Relaxed structures: Pnma Ca2Ge(100) on Pnma SrCaSn(001)

2 cells of Ca2Ge(100) on 2 of SrCaSn(001), with [011] along [1-10]; the film is strained by +3.3% and −3.5% in the plane and +0.2% along its normal. The learned potential PET-MAD placed the film on the substrate, for up to three pairs of terminations. DFT then relaxed up to 6 Å on each side of the interface, with the rest of the substrate held and the rest of the film rigid, and the same atoms of each slab alone.

The interface (68 Ca, 24 Ge, 20 Sn and 20 Sr atoms), relaxed in r2SCAN+rVV10:
132
Lattice="5.1412 8.4172 0 -5.1412 8.4172 0 0 0 60.48" pbc="T T F"
Sr -1.285 3.979 7.387
Sr -1.285 12.396 7.387
Sn -3.855 10.487 8.117
Sn 1.286 10.487 8.117
Ca -3.862 7.352 8.218
Ca 1.28 7.352 8.218
Ca -1.286 9.602 9.683
Ca 3.856 9.602 9.683
Sn -1.289 6.388 9.953
Sn 3.852 6.388 9.953
Sr 1.285 4.063 10.771
Sr 1.285 12.48 10.771
Sr -3.855 8.272 12.023
Sr 1.287 8.272 12.023
Sn -1.285 2.221 12.751
Sn -1.285 10.638 12.751
Ca -1.285 5.463 13.123
Ca -1.285 13.88 13.123
Ca 1.285 2.954 14.484
Ca 1.285 11.371 14.484
Sn 1.285 6.196 14.856
Sn 1.285 14.613 14.856
Sr -1.285 8.599 15.555
Sr 3.856 8.599 15.555
Sr -1.285 4.39 16.855
Sr -1.285 12.808 16.855
Sn -3.856 10.405 17.554
Sn 1.285 10.405 17.554
Ca -3.856 7.162 17.927
Ca 1.285 7.162 17.927
Ca -1.285 9.672 19.287
Ca 3.856 9.672 19.287
Sn -1.285 6.43 19.66
Sn 3.856 6.43 19.66
Sr 1.285 4.027 20.358
Sr 1.285 12.444 20.358
Sr -3.856 8.235 21.659
Sr 1.285 8.235 21.659
Sn -1.285 2.221 22.357
Sn -1.285 10.638 22.357
Ca -1.285 5.463 22.73
Ca -1.285 13.88 22.73
Ca 1.285 2.954 24.09
Ca 1.285 11.371 24.09
Sn 1.285 6.196 24.463
Sn 1.285 14.613 24.463
Sr -1.245 8.631 25.21
Sr 3.819 8.585 25.158
Sr -1.27 4.422 26.411
Sr -1.303 12.799 26.512
Sn 1.271 10.448 27.207
Sn 1.265 2.108 27.319
Ca -3.848 7.306 27.363
Ca 1.286 7.157 27.46
Ca 3.8 9.694 28.85
Sn 3.894 6.537 29.039
Sn -1.303 6.611 29.064
Ca -1.262 9.789 29.094
Sr 1.593 12.765 29.83
Sr 0.592 4.049 30.388
Ca -4.138 8.175 30.797
Ca 1.533 8.17 30.956
Ca -1.378 13.043 31.499
Ca -1.353 6.895 32.226
Ge -1.114 10.007 32.184
Ge 4.028 10.171 32.263
Ge 1.114 14.207 32.753
Ge 1.432 5.885 32.922
Ca 1.397 11.329 33.269
Ca 3.897 7.408 33.443
Ca -3.36 9.363 34.094
Ca -0.542 4.324 34.351
Ca 0.693 8.251 34.746
Ca -1.759 12.65 34.804
Ca 1.331 14.224 35.669
Ca 3.805 9.9 35.85
Ge 1.218 11.245 36.358
Ge 1.22 2.829 36.504
Ge -1.351 7.037 36.504
Ge 3.791 7.053 36.493
Ca 1.261 5.712 37.18
Ca -1.31 9.921 37.18
Ca -1.823 4.09 38.23
Ca -4.393 8.299 38.23
Ca 1.837 8.833 38.504
Ca -0.734 13.041 38.504
Ca 1.324 3.005 39.555
Ca -1.247 7.213 39.555
Ge 1.371 5.884 40.227
Ge -1.2 10.093 40.227
Ge 3.941 10.093 40.32
Ge 1.37 14.302 40.32
Ca 3.896 7.212 40.993
Ca 1.326 11.421 40.993
Ca -0.732 4.624 42.045
Ca -3.303 8.832 42.045
Ca 0.746 8.297 42.317
Ca -1.825 12.506 42.317
Ca 3.832 9.919 43.369
Ca 1.262 14.128 43.369
Ge 3.789 7.037 44.046
Ge 1.218 11.246 44.046
Ge 1.22 2.829 44.131
Ge -1.351 7.037 44.131
Ca 1.261 5.712 44.808
Ca -1.31 9.921 44.808
Ca -1.823 4.09 45.858
Ca -4.393 8.299 45.858
Ca 1.837 8.833 46.132
Ca -0.734 13.041 46.132
Ca 1.324 3.005 47.182
Ca -1.247 7.213 47.182
Ge 1.371 5.884 47.855
Ge -1.2 10.093 47.855
Ge 3.941 10.093 47.947
Ge 1.37 14.302 47.947
Ca 3.9 7.197 48.563
Ca 1.329 11.406 48.563
Ca -0.726 4.62 49.684
Ca -3.297 8.828 49.684
Ca 0.731 8.291 50.033
Ca -1.84 12.5 50.033
Ca 3.753 9.826 50.944
Ca 1.182 14.035 50.944
Ge 3.846 6.994 51.517
Ge 1.276 11.202 51.517
Ge 1.114 2.823 52.059
Ge -1.457 7.031 52.059
Ca 1.467 5.866 52.638
Ca -1.103 10.074 52.638
Ca -1.694 4.088 53.14
Ca -4.265 8.296 53.14

The strained slab of Pnma Ca2Ge(100) alone (48 Ca and 24 Ge atoms), relaxed in r2SCAN+rVV10:
72
Lattice="5.1412 8.4172 0 -5.1412 8.4172 0 0 0 35.84" pbc="T T F"
Ca 1.667 8.823 6.961
Ca -0.902 13.031 6.96
Ca 1.091 2.829 7.442
Ca -1.477 7.04 7.439
Ge 1.452 5.884 8.068
Ge -1.121 10.094 8.067
Ge 3.842 10.133 8.572
Ge 1.276 14.342 8.573
Ca 3.955 7.309 9.14
Ca 1.381 11.517 9.143
Ca -0.704 4.642 10.048
Ca -3.268 8.846 10.051
Ca 0.73 8.318 10.422
Ca -1.848 12.528 10.418
Ca 3.824 9.953 11.523
Ca 1.251 14.16 11.525
Ge 1.21 2.845 12.232
Ge 3.757 7.048 12.186
Ge -1.36 7.053 12.232
Ge 1.188 11.255 12.188
Ca 1.251 5.728 12.909
Ca -1.319 9.936 12.909
Ca -1.832 4.106 13.959
Ca -4.403 8.315 13.959
Ca 1.827 8.848 14.233
Ca -0.743 13.057 14.233
Ca 1.314 3.02 15.283
Ca -1.256 7.229 15.283
Ge 1.361 5.9 15.956
Ge -1.209 10.109 15.956
Ge 3.932 10.109 16.049
Ge 1.361 14.317 16.049
Ca 3.887 7.228 16.722
Ca 1.316 11.437 16.722
Ca -0.742 4.64 17.774
Ca -3.312 8.848 17.774
Ca 0.736 8.313 18.046
Ca -1.834 12.522 18.046
Ca 3.823 9.935 19.097
Ca 1.252 14.144 19.097
Ge 3.779 7.053 19.775
Ge 1.209 11.262 19.775
Ge 1.21 2.845 19.86
Ge -1.36 7.053 19.86
Ca 1.251 5.728 20.536
Ca -1.319 9.936 20.536
Ca -1.832 4.106 21.587
Ca -4.403 8.315 21.587
Ca 1.827 8.848 21.86
Ca -0.743 13.057 21.86
Ca 1.314 3.02 22.911
Ca -1.256 7.229 22.911
Ge 1.361 5.9 23.584
Ge -1.209 10.109 23.584
Ge 3.932 10.109 23.676
Ge 1.361 14.317 23.676
Ca 3.89 7.213 24.292
Ca 1.32 11.422 24.292
Ca -0.736 4.636 25.413
Ca -3.306 8.844 25.413
Ca 0.722 8.307 25.762
Ca -1.849 12.516 25.762
Ca 3.744 9.842 26.673
Ca 1.173 14.051 26.673
Ge 3.837 7.01 27.245
Ge 1.266 11.218 27.245
Ge 1.105 2.838 27.788
Ge -1.466 7.047 27.788
Ca 1.458 5.881 28.366
Ca -1.113 10.09 28.366
Ca -1.703 4.104 28.869
Ca -4.274 8.312 28.869
